Relaxed structures: Pm-3m MgPd(100) on R-3 Zn2SiO4(11-20)

15 cells of MgPd(100) on 2 of Zn2SiO4(11-20), with [010] along [0001]; the film is strained by +2.3% and −1.5% in the plane and −0.5% along its normal. The learned potential PET-MAD placed the film on the substrate, for up to three pairs of terminations. DFT then relaxed up to 6 Å on each side of the interface, with the rest of the substrate held and the rest of the film rigid, and the same atoms of each slab alone.

The interface (60 Mg, 144 O, 60 Pd, 36 Si and 72 Zn atoms), relaxed in r2SCAN+rVV10:
372
Lattice="3.3351 8.6613 0 -13.8841 8.6613 0 0 0 46.08" pbc="T T F"
O 0.074 4.381 6.845
O -5.2 13.042 6.845
O -13.158 8.272 6.941
O -4.549 8.272 6.941
O -7.617 6.922 6.985
O 0.992 6.922 6.985
Zn -6.396 8.157 7.591
Zn 2.213 8.157 7.591
Si -7.967 5.581 7.751
Si 0.643 5.581 7.751
Zn -0.366 3.01 7.946
Zn -5.641 11.672 7.946
O -3.559 5.877 8.175
Si -3.969 7.501 8.231
O -8.833 14.539 8.175
Si -9.244 16.163 8.231
Zn -4.907 4.579 8.392
Zn -10.181 13.241 8.392
O -6.715 4.941 8.68
O 1.895 4.941 8.68
O -9.876 11.324 8.678
O -1.266 11.324 8.678
O -11.213 8.242 8.814
O -2.603 8.242 8.814
O -8.058 9.28 8.806
O 0.551 9.281 8.806
Zn -11.358 10.128 8.796
Zn -2.749 10.128 8.796
O -2.046 3.193 8.858
O -7.321 11.854 8.858
O -9.046 5.96 8.974
O -0.436 5.96 8.974
O 0.732 2.069 9.156
O -5.301 7.55 9.187
O -4.542 10.73 9.156
O -10.576 16.211 9.187
Si -3.159 2.108 9.326
Zn -2.122 5.13 9.297
Zn -9.284 7.847 9.288
Zn -0.674 7.847 9.288
Si -8.434 10.769 9.326
Zn -7.396 13.791 9.297
Zn -6.933 5.185 10.599
Zn 1.677 5.185 10.599
Si 0.685 2.236 10.793
Si -4.589 10.897 10.793
Zn -5.728 8.023 10.945
Zn 2.882 8.023 10.945
O -3.369 2.154 10.955
O -8.643 10.815 10.955
O -2.503 5.146 11.215
O -11.683 10.373 11.185
O -3.073 10.373 11.185
O -7.778 13.807 11.215
O 0.448 3.774 11.252
O -7.254 6.921 11.331
O 1.355 6.921 11.331
O -9.655 7.919 11.265
O -1.045 7.919 11.265
O -4.826 12.435 11.252
O -0.405 1.232 11.426
O -5.117 4.74 11.403
O -5.68 9.893 11.426
O -10.392 13.402 11.403
O -4.105 7.253 11.685
O -9.38 15.915 11.685
Si -3.87 5.677 11.932
Zn -11.337 8.566 11.911
Zn -2.728 8.566 11.911
Zn -10.229 11.502 11.864
Zn -1.62 11.502 11.864
Si -9.145 14.338 11.932
Zn -2.073 1.642 12.312
Zn -1.02 4.559 12.339
Si -8.49 7.419 12.269
Si 0.12 7.419 12.269
Zn -7.348 10.303 12.312
Zn -6.295 13.22 12.339
O -8.933 6.162 13.222
O -0.324 6.162 13.222
O -7.928 8.656 13.164
O 0.681 8.656 13.164
O -1.593 3.107 13.486
O -3.682 5.554 13.549
O -6.867 11.769 13.486
O -8.956 14.215 13.549
O -10.225 11.161 13.813
O -1.616 11.161 13.813
O -11.23 8.667 13.87
O -2.621 8.667 13.87
Zn -4.254 4.102 14.695
Zn -3.202 7.02 14.723
Zn -9.529 12.764 14.695
Zn -8.476 15.681 14.723
Si -10.669 9.904 14.766
Si -2.059 9.904 14.766
Si -1.369 3.008 15.105
Zn -7.709 8.755 15.101
Zn 0.9 8.755 15.101
Si -6.644 11.669 15.105
Zn -8.833 5.865 15.172
Zn -0.223 5.865 15.172
O -1.096 1.449 15.484
O -0.102 3.948 15.549
O -6.37 10.11 15.484
O -5.377 12.609 15.549
O -9.422 9.429 15.704
O -0.813 9.429 15.704
O -2.748 3.544 15.79
O -5.65 4.897 15.844
O -7.351 6.967 15.756
O 1.259 6.967 15.756
O -4.75 7.432 15.837
O -11.858 10.375 15.787
O -3.249 10.375 15.787
O -8.023 12.206 15.79
O -10.925 13.559 15.844
O -10.024 16.093 15.837
O -1.85 6.514 16.015
O -7.125 15.175 16.015
Zn -13.397 9.318 16.306
Zn -4.788 9.318 16.306
Zn -12.231 12.191 16.35
Zn -3.621 12.191 16.35
Si -5.924 6.431 16.354
Si -11.198 15.092 16.354
Si -1.988 6.561 17.639
Zn -9.565 9.463 17.643
Zn -0.956 9.463 17.643
Si -7.263 15.223 17.639
Zn -3.124 3.675 17.687
Zn -8.399 12.336 17.687
O -6.062 6.479 17.978
O -11.336 15.14 17.978
O -10.871 8.095 18.148
O -2.262 8.095 18.148
O 0.111 0.787 18.202
O -3.162 5.56 18.156
O -9.171 6.025 18.237
O -0.561 6.025 18.237
O -5.164 9.448 18.202
O -9.938 11.278 18.206
O -1.328 11.278 18.206
O -8.437 14.221 18.156
O -12.373 12.224 18.288
O -3.764 12.224 18.288
O -7.809 9.044 18.444
O 0.8 9.044 18.444
O -1.542 2.882 18.509
O -6.816 11.543 18.509
Zn -7.689 7.127 18.821
Zn 0.921 7.127 18.821
Si -1.268 1.323 18.888
Zn -0.202 4.237 18.892
Si -6.543 9.984 18.888
Zn -5.477 12.898 18.892
Si -11.127 11.749 19.227
Si -2.518 11.749 19.227
Zn -4.71 5.973 19.27
Zn -12.267 8.89 19.297
Zn -3.658 8.89 19.297
Zn -9.985 14.634 19.27
O -5.291 4.325 20.122
O -10.565 12.987 20.122
O -11.571 10.492 20.18
O -2.961 10.492 20.18
O -4.23 7.438 20.444
O -9.505 16.099 20.444
O -1.044 1.223 20.507
O -6.319 9.885 20.507
O 0.016 4.336 20.828
O -7.588 6.83 20.771
O 1.022 6.83 20.771
O -5.258 12.997 20.828
Zn -0.564 2.689 21.681
Si -8.031 5.573 21.724
Si 0.578 5.573 21.724
Zn -6.891 8.433 21.654
Zn 1.718 8.433 21.654
Zn -5.839 11.35 21.681
Zn -5.067 4.463 22.052
Si -4.019 7.356 22.06
Zn -11.444 10.192 22.124
Zn -2.894 10.219 22.12
Zn -10.357 13.088 22.052
Si -9.275 16.005 22.058
O -3.732 5.8 22.435
O -2.762 8.317 22.448
O -9.019 14.445 22.45
O -11.334 8.273 22.479
O -6.786 5.096 22.648
O 0.246 9.248 22.645
O -2.165 3.13 22.67
O 1.824 5.095 22.67
O -0.63 6.059 22.708
O -5.398 7.889 22.745
O -9.969 11.305 22.673
O -9.21 6.051 22.771
O -8.294 9.222 22.831
O -1.438 11.337 22.82
O -7.375 11.761 22.836
O -10.633 16.555 22.77
O 0.816 2.172 22.951
O -4.509 10.85 22.984
Si -3.268 2.088 23.228
Zn -2.138 4.997 23.238
Zn -1.038 7.874 23.244
Si -8.574 10.764 23.332
Zn -7.433 13.654 23.272
Zn -9.63 7.879 23.355
Si 0.704 2.231 24.579
Zn 1.681 5.144 24.626
Zn -7.039 5.213 24.561
Zn -5.74 8.086 24.641
Si -4.677 10.929 24.604
Zn 2.915 8.046 24.674
O -3.356 2.105 24.852
O 1.285 7.022 24.865
O -8.754 10.82 24.948
O 0.395 3.768 25.046
O -0.502 1.258 25.083
O -2.551 5.1 25.108
O -7.333 7.038 25.131
O -5.865 9.951 25.142
Zn -1.744 11.538 25.105
O -4.973 12.485 25.055
O -7.934 13.881 25.139
O -5.213 4.782 25.202
O -1.204 7.987 25.152
O -11.78 10.364 25.242
O -3.253 10.414 25.233
O -9.865 7.923 25.308
O -4.141 7.271 25.362
Si -3.933 5.697 25.721
Si 0.118 7.454 25.933
O -10.602 13.453 25.889
Si -9.205 14.338 26.033
O -9.64 15.944 26.009
Si -8.547 7.454 26.127
Zn -1.129 4.3 26.245
Zn -2.811 8.62 26.174
Zn -10.254 11.313 26.174
Zn -1.986 1.892 26.256
Zn -7.354 10.622 26.316
Zn -6.473 12.969 26.295
Zn -11.387 8.732 26.366
O -0.247 6.108 26.793
O 0.77 8.654 26.832
O -8.944 6.139 27.067
O -7.993 8.67 27.103
O -3.868 5.57 27.337
O -8.677 14.106 27.569
Mg -10.189 16.383 28.228
Mg -11.282 13.449 28.267
Mg -9.431 9.503 28.448
Mg -3.521 7.122 28.526
Mg -12.374 10.591 28.473
Mg -8.326 12.351 28.522
Mg -7.184 15.121 28.484
Mg -4.57 4.329 28.648
Mg -7.742 5.442 28.609
Mg -6.658 8.372 28.617
Mg -2.449 9.944 28.591
Mg -5.497 11.244 28.622
Mg -1.579 3.093 28.694
Mg -0.437 5.981 28.695
Mg 0.616 8.89 28.717
Pd -11.532 8.512 29.893
Pd -0.518 1.006 30.039
Pd 0.609 3.935 30.034
Pd 1.76 6.802 30.019
Pd -10.417 11.553 30.042
Pd -3.358 12.072 30.045
Pd -5.69 6.355 30.138
Pd -4.567 9.169 30.088
Pd -1.44 7.97 30.205
Pd -7.499 10.361 30.224
Pd -0.373 10.915 30.158
Pd -9.423 14.405 30.192
Pd -2.466 5.133 30.281
Pd -8.623 7.45 30.259
Pd -6.365 13.223 30.251
Mg -1.546 3.064 31.69
Mg -4.624 4.284 31.705
Mg -7.619 5.413 31.747
Mg -0.397 5.977 31.719
Mg -3.541 7.159 31.696
Mg 0.665 8.865 31.689
Mg -9.578 9.488 31.668
Mg -2.424 10.032 31.694
Mg -12.441 10.586 31.657
Mg -5.38 11.185 31.733
Mg -8.432 12.375 31.72
Mg -11.371 13.487 31.726
Mg -7.34 15.26 31.705
Mg -10.226 16.405 31.704
Mg -6.535 8.323 31.758
Pd -0.635 1.079 33.28
Pd 0.471 3.947 33.281
Pd -2.539 5.13 33.299
Pd -5.559 6.288 33.302
Pd 1.589 6.868 33.29
Pd -8.59 7.452 33.307
Pd -1.436 8.01 33.286
Pd -11.554 8.607 33.317
Pd -4.448 9.167 33.299
Pd -7.473 10.338 33.299
Pd -0.326 10.898 33.275
Pd -10.448 11.475 33.312
Pd -3.326 12.058 33.282
Pd -6.347 13.22 33.306
Pd -9.334 14.375 33.321
Mg -1.611 3.109 34.863
Mg -4.61 4.263 34.863
Mg -7.609 5.418 34.863
Mg -0.499 5.996 34.863
Mg -3.498 7.151 34.863
Mg -6.497 8.305 34.863
Mg 0.613 8.883 34.863
Mg -9.496 9.46 34.863
Mg -2.386 10.038 34.863
Mg -12.495 10.615 34.863
Mg -5.385 11.193 34.863
Mg -8.385 12.347 34.863
Mg -11.384 13.502 34.863
Mg -7.273 15.235 34.863
Mg -10.272 16.389 34.863
Pd -0.665 1.089 36.386
Pd 0.447 3.976 36.386
Pd -2.552 5.131 36.386
Pd -5.552 6.285 36.386
Pd 1.559 6.863 36.386
Pd -8.551 7.44 36.386
Pd -1.441 8.018 36.386
Pd -11.55 8.595 36.386
Pd -4.44 9.172 36.386
Pd -7.439 10.327 36.386
Pd -0.329 10.905 36.386
Pd -10.438 11.482 36.386
Pd -3.328 12.06 36.386
Pd -6.327 13.215 36.386
Pd -9.326 14.369 36.386
Mg -1.61 3.108 37.984
Mg -4.609 4.263 37.984
Mg -7.609 5.417 37.984
Mg -0.499 5.995 37.984
Mg -3.498 7.15 37.984
Mg -6.497 8.305 37.984
Mg 0.613 8.882 37.984
Mg -9.496 9.459 37.984
Mg -2.386 10.037 37.984
Mg -12.495 10.614 37.984
Mg -5.385 11.192 37.984
Mg -8.384 12.347 37.984
Mg -11.384 13.501 37.984
Mg -7.273 15.234 37.984
Mg -10.272 16.388 37.984
Pd -0.667 1.086 39.365
Pd 0.444 3.974 39.365
Pd -2.555 5.128 39.365
Pd -5.554 6.283 39.365
Pd 1.556 6.861 39.365
Pd -8.553 7.438 39.365
Pd -1.443 8.015 39.365
Pd -11.552 8.593 39.365
Pd -4.442 9.17 39.365
Pd -7.441 10.325 39.365
Pd -0.331 10.902 39.365
Pd -10.441 11.48 39.365
Pd -3.331 12.057 39.365
Pd -6.33 13.212 39.365
Pd -9.329 14.367 39.365

The strained slab of Pm-3m MgPd(100) alone (60 Mg and 60 Pd atoms), relaxed in r2SCAN+rVV10:
120
Lattice="3.3351 8.6613 0 -13.8841 8.6613 0 0 0 24" pbc="T T F"
Mg -1.627 3.115 6.576
Mg -4.627 4.27 6.576
Mg -7.625 5.425 6.576
Mg -0.515 6.002 6.576
Mg -3.515 7.157 6.575
Mg -6.514 8.312 6.576
Mg 0.596 8.889 6.575
Mg -9.513 9.467 6.576
Mg -2.403 10.044 6.575
Mg -12.512 10.622 6.576
Mg -5.402 11.199 6.576
Mg -8.401 12.354 6.576
Mg -11.4 13.509 6.576
Mg -7.289 15.241 6.576
Mg -10.288 16.396 6.576
Pd -0.684 1.094 8.046
Pd 0.428 3.981 8.046
Pd -2.571 5.136 8.046
Pd -5.57 6.291 8.046
Pd 1.54 6.868 8.046
Pd -8.569 7.446 8.047
Pd -1.459 8.023 8.046
Pd -11.568 8.6 8.046
Pd -4.458 9.178 8.046
Pd -7.457 10.333 8.047
Pd -0.348 10.91 8.046
Pd -10.457 11.488 8.046
Pd -3.346 12.065 8.046
Pd -6.345 13.22 8.047
Pd -9.345 14.375 8.046
Mg -1.627 3.115 9.678
Mg -4.626 4.269 9.678
Mg -7.625 5.424 9.678
Mg -0.515 6.002 9.678
Mg -3.514 7.157 9.678
Mg -6.513 8.311 9.678
Mg 0.596 8.889 9.678
Mg -9.513 9.466 9.678
Mg -2.403 10.044 9.678
Mg -12.512 10.621 9.678
Mg -5.402 11.198 9.679
Mg -8.401 12.353 9.679
Mg -11.401 13.508 9.678
Mg -7.29 15.241 9.678
Mg -10.289 16.395 9.678
Pd -0.684 1.094 11.243
Pd 0.428 3.981 11.243
Pd -2.571 5.135 11.243
Pd -5.57 6.29 11.243
Pd 1.54 6.868 11.243
Pd -8.569 7.445 11.243
Pd -1.459 8.022 11.243
Pd -11.569 8.6 11.243
Pd -4.458 9.177 11.243
Pd -7.458 10.332 11.243
Pd -0.348 10.909 11.243
Pd -10.457 11.487 11.243
Pd -3.347 12.064 11.243
Pd -6.346 13.219 11.243
Pd -9.346 14.374 11.243
Mg -1.628 3.114 12.828
Mg -4.627 4.269 12.828
Mg -7.626 5.424 12.828
Mg -0.516 6.001 12.828
Mg -3.515 7.156 12.828
Mg -6.514 8.311 12.828
Mg 0.596 8.888 12.828
Mg -9.514 9.466 12.828
Mg -2.404 10.043 12.828
Mg -12.513 10.62 12.828
Mg -5.403 11.198 12.828
Mg -8.402 12.353 12.828
Mg -11.401 13.508 12.828
Mg -7.29 15.24 12.828
Mg -10.289 16.395 12.828
Pd -0.682 1.094 14.351
Pd 0.43 3.981 14.351
Pd -2.57 5.136 14.351
Pd -5.569 6.291 14.351
Pd 1.541 6.868 14.351
Pd -8.568 7.446 14.351
Pd -1.458 8.023 14.351
Pd -11.567 8.601 14.351
Pd -4.457 9.178 14.351
Pd -7.456 10.333 14.351
Pd -0.346 10.91 14.351
Pd -10.455 11.488 14.351
Pd -3.345 12.065 14.351
Pd -6.344 13.22 14.351
Pd -9.344 14.375 14.351
Mg -1.627 3.113 15.949
Mg -4.627 4.268 15.949
Mg -7.626 5.423 15.949
Mg -0.516 6 15.949
Mg -3.515 7.155 15.949
Mg -6.514 8.31 15.949
Mg 0.596 8.887 15.949
Mg -9.513 9.465 15.949
Mg -2.403 10.042 15.949
Mg -12.513 10.62 15.949
Mg -5.402 11.197 15.949
Mg -8.402 12.352 15.949
Mg -11.401 13.507 15.949
Mg -7.29 15.239 15.949
Mg -10.289 16.394 15.949
Pd -0.684 1.092 17.329
Pd 0.427 3.979 17.329
Pd -2.572 5.134 17.329
Pd -5.571 6.288 17.329
Pd 1.539 6.866 17.329
Pd -8.57 7.443 17.329
Pd -1.46 8.021 17.329
Pd -11.569 8.598 17.329
Pd -4.459 9.176 17.329
Pd -7.458 10.331 17.329
Pd -0.348 10.908 17.329
Pd -10.458 11.485 17.329
Pd -3.348 12.063 17.329
Pd -6.347 13.218 17.329
Pd -9.346 14.373 17.329

The interface (60 Mg, 144 O, 60 Pd, 36 Si and 72 Zn atoms), relaxed in r2SCAN+rVV10:
372
Lattice="3.3351 8.6613 0 -13.8841 8.6613 0 0 0 46.08" pbc="T T F"
O 0.074 4.381 6.973
O -5.2 13.042 6.973
O -7.617 6.922 7.113
O 0.992 6.922 7.113
O -13.158 8.272 7.069
O -4.549 8.272 7.069
Zn -6.396 8.157 7.719
Zn 2.213 8.157 7.719
Si -7.967 5.581 7.879
Si 0.643 5.581 7.879
Zn -0.366 3.01 8.074
Zn -5.641 11.672 8.074
O -3.559 5.877 8.303
O -8.833 14.539 8.303
Si -3.969 7.501 8.359
Si -9.244 16.163 8.359
Zn -4.907 4.579 8.52
Zn -10.181 13.241 8.52
O -6.715 4.941 8.808
O 1.895 4.941 8.808
O -9.876 11.324 8.806
O -1.266 11.324 8.806
O -11.213 8.242 8.942
O -2.603 8.242 8.942
O -8.058 9.28 8.934
O 0.551 9.281 8.934
Zn -11.358 10.128 8.924
Zn -2.749 10.128 8.924
O -2.046 3.193 8.986
O -7.321 11.854 8.986
O -9.046 5.96 9.102
O -0.436 5.96 9.102
O 0.732 2.069 9.284
O -5.301 7.55 9.315
O -4.542 10.73 9.284
O -10.576 16.211 9.315
Zn -2.122 5.13 9.425
Zn -9.284 7.847 9.416
Zn -0.674 7.847 9.416
Zn -7.396 13.791 9.425
Si -3.159 2.108 9.454
Si -8.434 10.769 9.454
Zn -6.933 5.185 10.727
Zn 1.677 5.185 10.727
Si 0.685 2.236 10.921
Si -4.589 10.897 10.921
O -3.369 2.154 11.083
Zn -5.728 8.023 11.073
Zn 2.882 8.023 11.073
O -8.643 10.815 11.083
O -2.503 5.146 11.343
O -11.683 10.373 11.313
O -3.073 10.373 11.313
O -7.778 13.807 11.343
O 0.448 3.774 11.38
O -9.655 7.919 11.393
O -1.045 7.919 11.393
O -4.826 12.435 11.38
O -5.117 4.74 11.531
O -7.254 6.921 11.459
O 1.355 6.921 11.459
O -10.392 13.402 11.531
O -0.405 1.232 11.554
O -5.68 9.893 11.554
O -4.105 7.253 11.813
O -9.38 15.915 11.813
Zn -11.337 8.566 12.039
Zn -2.728 8.566 12.039
Zn -10.229 11.502 11.992
Zn -1.62 11.502 11.992
Si -3.87 5.677 12.06
Si -9.145 14.338 12.06
Zn -2.073 1.642 12.44
Si -8.49 7.419 12.397
Si 0.12 7.419 12.397
Zn -7.348 10.303 12.44
Zn -1.02 4.559 12.467
Zn -6.295 13.22 12.467
O -8.933 6.162 13.35
O -0.324 6.162 13.35
O -7.928 8.656 13.292
O 0.681 8.656 13.292
O -1.593 3.107 13.614
O -6.867 11.769 13.614
O -3.682 5.554 13.677
O -8.956 14.215 13.677
O -10.225 11.161 13.941
O -1.616 11.161 13.941
O -11.23 8.667 13.998
O -2.621 8.667 13.998
Zn -4.254 4.102 14.823
Zn -9.529 12.764 14.823
Zn -3.202 7.02 14.851
Si -10.669 9.904 14.894
Si -2.059 9.904 14.894
Zn -8.476 15.681 14.851
Si -1.369 3.008 15.233
Zn -7.709 8.755 15.229
Zn 0.9 8.755 15.229
Si -6.644 11.669 15.233
Zn -8.833 5.865 15.3
Zn -0.223 5.865 15.3
O -1.096 1.449 15.612
O -6.37 10.11 15.612
O -0.102 3.948 15.677
O -5.377 12.609 15.677
O -9.422 9.429 15.832
O -0.813 9.429 15.832
O -2.748 3.544 15.918
O -7.351 6.967 15.884
O 1.259 6.967 15.884
O -11.858 10.375 15.915
O -3.249 10.375 15.915
O -8.023 12.206 15.918
O -5.65 4.897 15.972
O -4.75 7.432 15.965
O -10.925 13.559 15.972
O -10.024 16.093 15.965
O -1.85 6.514 16.143
O -7.125 15.175 16.143
Zn -13.397 9.318 16.434
Zn -4.788 9.318 16.434
Si -5.924 6.431 16.482
Zn -12.231 12.191 16.478
Zn -3.621 12.191 16.478
Si -11.198 15.092 16.482
Zn -3.124 3.675 17.815
Si -1.988 6.561 17.767
Zn -9.565 9.463 17.771
Zn -0.956 9.463 17.771
Zn -8.399 12.336 17.815
Si -7.263 15.223 17.767
O -6.062 6.479 18.106
O -11.336 15.14 18.106
O 0.111 0.787 18.33
O -3.162 5.56 18.284
O -10.871 8.095 18.276
O -2.262 8.095 18.276
O -5.164 9.448 18.33
O -9.938 11.278 18.333
O -1.328 11.278 18.333
O -8.437 14.221 18.284
O -9.171 6.025 18.365
O -0.561 6.025 18.365
O -12.373 12.224 18.416
O -3.764 12.224 18.416
O -1.542 2.882 18.637
O -7.809 9.044 18.572
O 0.8 9.044 18.572
O -6.816 11.543 18.637
Zn -7.689 7.127 18.949
Zn 0.921 7.127 18.949
Si -1.268 1.323 19.016
Zn -0.202 4.237 19.02
Si -6.543 9.984 19.016
Zn -5.477 12.898 19.02
Zn -4.71 5.973 19.398
Zn -12.267 8.89 19.425
Zn -3.658 8.89 19.425
Si -11.127 11.749 19.355
Si -2.518 11.749 19.355
Zn -9.985 14.634 19.398
O -5.291 4.325 20.25
O -11.571 10.492 20.308
O -2.961 10.492 20.308
O -10.565 12.987 20.25
O -1.044 1.223 20.635
O -4.23 7.438 20.572
O -6.319 9.885 20.635
O -9.505 16.099 20.572
O -7.588 6.83 20.899
O 1.022 6.83 20.899
O 0.016 4.336 20.956
O -5.258 12.997 20.956
Zn -0.564 2.689 21.809
Zn -6.891 8.433 21.782
Zn 1.718 8.433 21.782
Zn -5.839 11.35 21.809
Si -8.031 5.573 21.852
Si 0.578 5.573 21.852
Zn -5.054 4.456 22.192
Si -3.992 7.353 22.19
Zn -11.412 10.234 22.235
Zn -10.305 13.12 22.178
Si -9.251 16.027 22.175
Zn -2.851 10.233 22.265
O -11.316 8.316 22.544
O -3.711 5.803 22.61
O -2.732 8.311 22.604
O -8.984 14.481 22.621
O 1.843 5.077 22.74
O -6.783 5.099 22.786
O -9.947 11.336 22.832
O -10.61 16.608 22.838
O -0.631 6.044 22.855
O -9.223 6.05 22.876
O -5.366 7.903 22.872
O -8.264 9.269 22.925
O 0.304 9.261 22.91
O -1.378 11.334 22.874
O -2.098 3.114 22.96
O -7.349 11.803 22.978
O 0.848 2.199 23.059
O -4.487 10.851 23.119
Zn -9.6 7.902 23.323
Zn -0.992 7.876 23.385
Si -3.287 2.118 23.461
Zn -2.133 4.99 23.471
Si -8.538 10.796 23.46
Zn -7.418 13.684 23.502
Si 0.703 2.249 24.673
Zn 1.662 5.142 24.664
Zn -6.957 5.173 24.724
Zn 2.905 8.073 24.712
Si -4.617 10.918 24.741
O 1.274 7.046 24.75
Zn -5.705 8.068 24.765
O -3.42 2.155 25.097
O -7.326 7.053 25.087
O -8.693 10.835 25.082
O -0.5 1.279 25.162
O 0.377 3.772 25.15
O -9.887 7.962 25.245
O -4.914 12.453 25.24
O -5.801 9.934 25.286
O -3.171 10.381 25.326
O -2.476 5.114 25.394
O -1.15 7.951 25.366
O -11.787 10.374 25.361
O -7.878 13.802 25.402
O -5.156 4.768 25.497
O -4.124 7.256 25.616
O -10.528 13.374 25.563
O -9.524 15.927 25.736
Si -3.878 5.681 25.994
Si 0.262 7.415 25.969
Zn -1.693 11.487 25.97
Si -9.282 14.333 26.043
Si -8.569 7.475 26.054
Zn -10.283 11.438 26.073
Zn -2.784 8.637 26.17
Zn -11.477 8.618 26.256
Zn -1.946 1.8 26.362
Zn -0.967 4.348 26.477
Zn -7.319 10.474 26.455
Zn -6.394 13.004 26.49
O 0.103 6.017 26.79
O 1.061 8.543 26.824
O -8.973 6.144 26.903
O -8.078 8.699 27.017
O -3.778 5.595 27.645
O -9.228 14.2 27.677
Pd -9.954 9.704 28.136
Pd -8.345 12.167 28.125
Pd -12.88 10.813 28.181
Pd -5.178 4.043 28.303
Pd 1.943 5.1 28.357
Pd -10.683 6.873 28.41
Pd -3.785 7.69 28.397
Pd -2.808 10.219 28.395
Pd -5.686 11.306 28.387
Pd -10.78 16.707 28.357
Pd -1.841 3.107 28.494
Pd -6.633 8.42 28.613
Pd -7.879 5.554 28.657
Pd -0.728 6.231 28.727
Pd 0.323 9.057 28.736
Mg -2.982 5.295 29.502
Mg -10.764 11.678 29.607
Mg -9.628 14.558 29.556
Mg -11.894 8.816 29.67
Mg 0.152 4.085 29.884
Mg -5.79 6.389 29.881
Mg -8.817 7.677 29.904
Mg -1.812 8.255 29.929
Mg -7.721 10.458 29.879
Mg -0.715 11.075 29.899
Mg -6.649 13.324 29.862
Mg -0.886 1.264 29.966
Mg 1.31 7.037 30.017
Mg -4.723 9.396 30.019
Mg -3.681 12.178 29.978
Pd -1.959 3.331 31.433
Pd -9.847 9.683 31.387
Pd -12.714 10.781 31.441
Pd -8.749 12.536 31.365
Pd -11.596 13.632 31.365
Pd -7.624 15.423 31.351
Pd -10.486 16.53 31.403
Pd -4.874 4.443 31.472
Pd -7.902 5.586 31.488
Pd -0.876 6.158 31.468
Pd -3.796 7.27 31.467
Pd -6.775 8.454 31.503
Pd 0.273 9.092 31.524
Pd -5.709 11.37 31.542
Pd -2.689 10.226 31.581
Mg -0.945 1.268 32.98
Mg 0.161 4.148 32.968
Mg -2.86 5.301 33.012
Mg -5.853 6.448 33.022
Mg 1.263 7.016 32.987
Mg -8.897 7.627 32.979
Mg -1.743 8.171 33.034
Mg -11.839 8.762 32.983
Mg -4.748 9.329 33.046
Mg -7.787 10.504 32.983
Mg -0.615 11.091 33.039
Mg -10.735 11.662 32.995
Mg -3.636 12.251 33.042
Mg -6.679 13.417 32.977
Mg -9.621 14.537 32.971
Pd -1.915 3.283 34.584
Pd -4.915 4.438 34.584
Pd -7.914 5.593 34.584
Pd -0.804 6.17 34.584
Pd -3.803 7.325 34.584
Pd -6.802 8.48 34.584
Pd 0.308 9.057 34.584
Pd -9.801 9.634 34.584
Pd -2.691 10.212 34.584
Pd -12.8 10.789 34.584
Pd -5.69 11.367 34.584
Pd -8.69 12.522 34.584
Pd -11.689 13.676 34.584
Pd -7.578 15.409 34.584
Pd -10.577 16.564 34.584
Mg -0.971 1.263 36.131
Mg 0.141 4.15 36.131
Mg -2.858 5.305 36.131
Mg -5.857 6.459 36.131
Mg 1.253 7.037 36.131
Mg -8.857 7.614 36.131
Mg -1.747 8.192 36.131
Mg -11.856 8.769 36.131
Mg -4.746 9.347 36.131
Mg -7.745 10.501 36.131
Mg -0.635 11.079 36.131
Mg -10.744 11.656 36.131
Mg -3.634 12.234 36.131
Mg -6.633 13.389 36.131
Mg -9.632 14.543 36.131
Pd -1.915 3.284 37.734
Pd -4.915 4.439 37.734
Pd -7.914 5.594 37.734
Pd -0.804 6.171 37.734
Pd -3.803 7.326 37.734
Pd -6.802 8.481 37.734
Pd 0.308 9.058 37.734
Pd -9.801 9.636 37.734
Pd -2.691 10.213 37.734
Pd -12.8 10.791 37.734
Pd -5.69 11.368 37.734
Pd -8.689 12.523 37.734
Pd -11.689 13.678 37.734
Pd -7.578 15.41 37.734
Pd -10.577 16.565 37.734
Mg -0.974 1.265 39.191
Mg 0.138 4.152 39.191
Mg -2.861 5.307 39.191
Mg -5.861 6.462 39.191
Mg 1.25 7.04 39.191
Mg -8.86 7.617 39.191
Mg -1.75 8.194 39.191
Mg -11.859 8.772 39.191
Mg -4.749 9.349 39.191
Mg -7.748 10.504 39.191
Mg -0.638 11.082 39.191
Mg -10.747 11.659 39.191
Mg -3.637 12.236 39.191
Mg -6.636 13.391 39.191
Mg -9.636 14.546 39.191
